Relaxed structures: R3m MoS2(0001) on Fm-3m CsF(100)

12 cells of MoS2(0001) on 6 of CsF(100), with [1-210] along [01-3]; the film is strained by +4.1% and −2.8% in the plane and +0.2% along its normal. The learned potential PET-MAD placed the film on the substrate, for up to three pairs of terminations. DFT then relaxed up to 6 Å on each side of the interface, with the rest of the substrate held and the rest of the film rigid, and the same atoms of each slab alone.

The interface (42 Cs, 42 F, 48 Mo and 96 S atoms), relaxed in r2SCAN+rVV10:
228
Lattice="4.2077 8.4155 0 -8.4155 8.4155 0 0 0 57.6" pbc="T T F"
Cs -0.002 0.002 7.208
Cs -4.21 4.209 7.208
Cs -0.002 4.209 7.208
Cs -4.21 8.417 7.208
Cs -0.002 8.417 7.208
Cs -4.21 12.625 7.208
F -2.109 6.312 7.319
F 2.099 6.312 7.319
F -6.317 10.52 7.319
F -2.109 10.52 7.319
F 2.099 10.52 7.319
F -2.109 14.728 7.319
F -0.001 0.008 10.152
Cs -2.097 2.112 10.223
F -4.209 4.216 10.152
F -0.001 4.216 10.152
Cs -6.305 6.32 10.223
Cs -2.097 6.32 10.223
Cs 2.111 6.32 10.223
F -4.209 8.424 10.152
F -0.001 8.424 10.152
Cs -6.305 10.527 10.223
Cs -2.097 10.527 10.223
F -4.209 12.632 10.152
Cs 0 0 13.211
F -2.104 2.104 13.211
Cs -4.208 4.208 13.211
Cs 0 4.208 13.211
F -6.312 6.312 13.211
F -2.104 6.312 13.211
F 2.104 6.312 13.211
Cs -4.208 8.415 13.211
Cs 0 8.416 13.211
F -6.312 10.519 13.211
F -2.104 10.519 13.211
Cs -4.208 12.623 13.211
F 0 0 16.186
Cs -2.104 2.104 16.186
F -4.208 4.208 16.186
F 0 4.208 16.186
Cs -6.312 6.312 16.186
Cs -2.104 6.312 16.186
Cs 2.104 6.312 16.186
F -4.208 8.415 16.186
F 0 8.416 16.186
Cs -6.312 10.519 16.186
Cs -2.104 10.519 16.186
F -4.208 12.623 16.186
Cs 0 0 19.162
F -2.104 2.104 19.162
Cs -4.208 4.208 19.162
Cs 0 4.208 19.162
F -6.312 6.312 19.162
F -2.104 6.312 19.162
F 2.104 6.312 19.162
Cs -4.208 8.415 19.162
Cs 0 8.416 19.162
F -6.312 10.519 19.162
F -2.104 10.519 19.162
Cs -4.208 12.623 19.162
F 0.001 0.008 22.211
F 0.002 4.209 22.162
Cs -6.314 6.319 22.172
Cs -2.109 6.314 22.159
Cs 2.113 6.318 22.164
F -4.207 8.416 22.201
F 0.001 8.412 22.211
Cs -6.305 10.518 22.163
Cs -2.103 10.514 22.173
Cs 2.097 10.517 22.167
F -4.201 12.624 22.198
F -0.006 12.624 22.194
F -2.118 2.12 25.109
Cs 0.005 4.217 25.09
F -6.319 6.336 25.121
F -2.11 6.304 25.095
F 2.125 6.314 25.107
F -6.299 10.538 25.103
F -2.095 10.507 25.136
Cs 0 0.028 25.185
Cs -4.205 8.418 25.173
Cs 0.005 8.4 25.183
Cs -4.184 12.633 25.162
Cs -0.022 12.629 25.154
S -3.196 4.146 28.702
S -0.05 4.146 28.713
S -4.957 6.949 28.69
S 1.354 6.95 28.693
S -1.799 6.952 28.69
S -6.712 9.756 28.69
S -3.555 9.761 28.691
S -0.398 9.762 28.695
S 2.757 9.757 28.693
S -5.317 12.561 28.7
S -2.152 12.56 28.687
S -3.907 15.363 28.693
Mo 0.089 2.281 30.246
Mo -4.822 5.09 30.238
Mo -1.665 5.096 30.248
Mo 1.49 5.094 30.248
Mo -6.575 7.896 30.238
Mo -3.417 7.899 30.238
Mo -0.263 7.899 30.242
Mo 2.892 7.897 30.241
Mo -5.173 10.699 30.24
Mo -2.017 10.704 30.237
Mo 1.143 10.701 30.244
Mo -3.769 13.504 30.239
S -3.207 4.147 31.789
S -0.049 4.145 31.793
S -4.957 6.951 31.782
S -1.803 6.957 31.789
S 1.353 6.955 31.79
S -6.709 9.752 31.788
S -3.555 9.757 31.784
S -0.401 9.759 31.786
S 2.757 9.754 31.79
S -5.307 12.559 31.788
S -2.153 12.561 31.784
S -3.905 15.365 31.784
S 0.083 0.348 34.867
S -1.67 3.153 34.867
S 1.486 3.153 34.867
S -3.423 5.958 34.867
S -0.267 5.958 34.867
S 2.889 5.958 34.867
S -5.176 8.763 34.867
S -2.021 8.763 34.867
S 1.135 8.763 34.867
S -3.774 11.569 34.867
S -0.618 11.569 34.867
S -2.371 14.374 34.867
Mo -3.286 4.099 36.416
Mo -0.13 4.099 36.416
Mo -5.039 6.904 36.416
Mo -1.883 6.904 36.416
Mo 1.272 6.904 36.416
Mo -6.792 9.709 36.416
Mo -3.637 9.709 36.416
Mo -0.481 9.709 36.416
Mo 2.675 9.709 36.416
Mo -5.39 12.514 36.416
Mo -2.234 12.515 36.416
Mo -3.987 15.32 36.416
S 0.087 0.349 37.965
S -1.666 3.154 37.965
S 1.49 3.154 37.965
S -3.419 5.959 37.965
S -0.264 5.959 37.965
S 2.892 5.959 37.965
S -5.173 8.764 37.965
S -2.017 8.764 37.965
S 1.139 8.764 37.965
S -3.77 11.57 37.965
S -0.614 11.57 37.965
S -2.367 14.375 37.965
S -0.033 2.218 41.082
S -4.942 5.023 41.082
S -1.787 5.023 41.082
S 1.369 5.023 41.082
S -6.696 7.828 41.082
S -3.54 7.828 41.082
S -0.384 7.828 41.082
S 2.772 7.828 41.082
S -5.293 10.633 41.082
S -2.137 10.633 41.082
S 1.018 10.634 41.082
S -3.891 13.439 41.082
Mo 0.104 0.359 42.631
Mo -1.65 3.164 42.631
Mo 1.506 3.164 42.631
Mo -3.403 5.969 42.631
Mo -0.247 5.969 42.631
Mo 2.909 5.969 42.631
Mo -5.156 8.774 42.631
Mo -2 8.774 42.631
Mo 1.156 8.774 42.631
Mo -3.753 11.579 42.631
Mo -0.598 11.579 42.631
Mo -2.351 14.385 42.631
S -0.03 2.219 44.18
S -4.939 5.024 44.18
S -1.783 5.024 44.18
S 1.373 5.024 44.18
S -6.692 7.829 44.18
S -3.536 7.829 44.18
S -0.381 7.829 44.18
S 2.775 7.829 44.18
S -5.289 10.635 44.18
S -2.134 10.635 44.18
S 1.022 10.635 44.18
S -3.887 13.44 44.18
S -3.39 4.046 47.211
S -0.234 4.047 47.211
S -5.144 6.852 47.211
S -1.988 6.852 47.211
S 1.168 6.852 47.211
S -6.897 9.657 47.211
S -3.741 9.657 47.211
S -0.585 9.657 47.211
S 2.571 9.657 47.211
S -5.494 12.462 47.211
S -2.338 12.462 47.211
S -4.092 15.267 47.211
Mo -0.098 2.186 48.759
Mo -1.851 4.991 48.759
Mo 1.305 4.991 48.759
Mo -6.76 7.796 48.759
Mo -3.604 7.796 48.759
Mo -0.448 7.796 48.759
Mo 2.708 7.796 48.759
Mo -5.357 10.601 48.759
Mo -2.201 10.601 48.759
Mo 0.954 10.601 48.759
Mo -3.955 13.406 48.759
Mo -0.799 13.406 48.759
S -3.388 4.046 50.307
S -0.232 4.046 50.307
S -5.141 6.851 50.307
S -1.985 6.851 50.307
S 1.171 6.851 50.307
S -6.894 9.656 50.307
S -3.738 9.656 50.307
S -0.583 9.656 50.307
S 2.573 9.656 50.307
S -5.492 12.462 50.307
S -2.336 12.462 50.307
S -4.089 15.267 50.307

The strained slab of R3m MoS2(0001) alone (48 Mo and 96 S atoms), relaxed in r2SCAN+rVV10:
144
Lattice="4.2077 8.4155 0 -8.4155 8.4155 0 0 0 35.84" pbc="T T F"
S -3.221 4.13 7.134
S -0.066 4.13 7.134
S -4.975 6.935 7.134
S -1.819 6.935 7.134
S 1.337 6.935 7.134
S -6.728 9.74 7.134
S -3.572 9.74 7.134
S -0.416 9.74 7.134
S 2.74 9.74 7.134
S -5.325 12.545 7.134
S -2.17 12.545 7.134
S -3.923 15.351 7.134
Mo 0.068 2.269 8.682
Mo -4.841 5.074 8.682
Mo -1.685 5.074 8.682
Mo 1.471 5.075 8.682
Mo -6.594 7.88 8.682
Mo -3.438 7.88 8.682
Mo -0.282 7.88 8.682
Mo 2.873 7.88 8.682
Mo -5.192 10.685 8.682
Mo -2.036 10.685 8.682
Mo 1.12 10.685 8.682
Mo -3.789 13.49 8.682
S -3.225 4.13 10.23
S -0.069 4.13 10.23
S -4.978 6.936 10.23
S -1.822 6.936 10.23
S 1.334 6.936 10.23
S -6.731 9.741 10.23
S -3.575 9.741 10.23
S -0.419 9.741 10.23
S 2.736 9.741 10.23
S -5.329 12.546 10.23
S -2.173 12.546 10.23
S -3.926 15.351 10.23
S 0.095 0.352 13.266
S -1.658 3.157 13.266
S 1.497 3.157 13.266
S -3.412 5.962 13.266
S -0.256 5.962 13.266
S 2.9 5.962 13.266
S -5.165 8.767 13.266
S -2.009 8.767 13.266
S 1.147 8.767 13.266
S -3.762 11.572 13.266
S -0.607 11.572 13.266
S -2.36 14.377 13.266
Mo -3.274 4.103 14.815
Mo -0.119 4.103 14.815
Mo -5.028 6.908 14.815
Mo -1.872 6.908 14.815
Mo 1.284 6.908 14.815
Mo -6.781 9.713 14.815
Mo -3.625 9.713 14.815
Mo -0.469 9.713 14.815
Mo 2.686 9.713 14.815
Mo -5.378 12.518 14.815
Mo -2.223 12.518 14.815
Mo -3.976 15.323 14.815
S 0.098 0.353 16.364
S -1.655 3.158 16.364
S 1.501 3.158 16.364
S -3.408 5.963 16.364
S -0.252 5.963 16.364
S 2.904 5.963 16.364
S -5.161 8.768 16.364
S -2.006 8.768 16.364
S 1.15 8.768 16.364
S -3.759 11.573 16.364
S -0.603 11.573 16.364
S -2.356 14.379 16.364
S -0.022 2.222 19.481
S -4.931 5.027 19.481
S -1.775 5.027 19.481
S 1.38 5.027 19.481
S -6.684 7.832 19.481
S -3.529 7.832 19.481
S -0.373 7.832 19.481
S 2.783 7.832 19.481
S -5.282 10.637 19.481
S -2.126 10.637 19.481
S 1.03 10.637 19.481
S -3.879 13.442 19.481
Mo 0.115 0.362 21.03
Mo -1.638 3.168 21.03
Mo 1.518 3.168 21.03
Mo -3.391 5.973 21.03
Mo -0.236 5.973 21.03
Mo 2.92 5.973 21.03
Mo -5.145 8.778 21.03
Mo -1.989 8.778 21.03
Mo 1.167 8.778 21.03
Mo -3.742 11.583 21.03
Mo -0.586 11.583 21.03
Mo -2.34 14.388 21.03
S -0.018 2.223 22.579
S -4.927 5.028 22.579
S -1.772 5.028 22.579
S 1.384 5.028 22.579
S -6.681 7.833 22.579
S -3.525 7.833 22.579
S -0.369 7.833 22.579
S 2.787 7.833 22.579
S -5.278 10.638 22.579
S -2.122 10.638 22.579
S 1.034 10.638 22.579
S -3.876 13.443 22.579
S -3.379 4.05 25.61
S -0.223 4.05 25.61
S -5.132 6.855 25.61
S -1.976 6.855 25.61
S 1.179 6.855 25.61
S -6.885 9.661 25.61
S -3.73 9.661 25.61
S -0.574 9.661 25.61
S 2.582 9.661 25.61
S -5.483 12.466 25.61
S -2.327 12.466 25.61
S -4.08 15.271 25.61
Mo -0.086 2.189 27.157
Mo -4.995 4.995 27.157
Mo -1.84 4.995 27.157
Mo 1.316 4.995 27.157
Mo -6.748 7.8 27.157
Mo -3.593 7.8 27.157
Mo -0.437 7.8 27.157
Mo 2.719 7.8 27.157
Mo -5.346 10.605 27.157
Mo -2.19 10.605 27.157
Mo 0.966 10.605 27.157
Mo -3.943 13.41 27.157
S -3.376 4.05 28.706
S -0.221 4.05 28.706
S -5.13 6.855 28.706
S -1.974 6.855 28.706
S 1.182 6.855 28.706
S -6.883 9.66 28.706
S -3.727 9.66 28.706
S -0.571 9.66 28.706
S 2.585 9.66 28.706
S -5.48 12.465 28.706
S -2.324 12.465 28.706
S -4.078 15.271 28.706
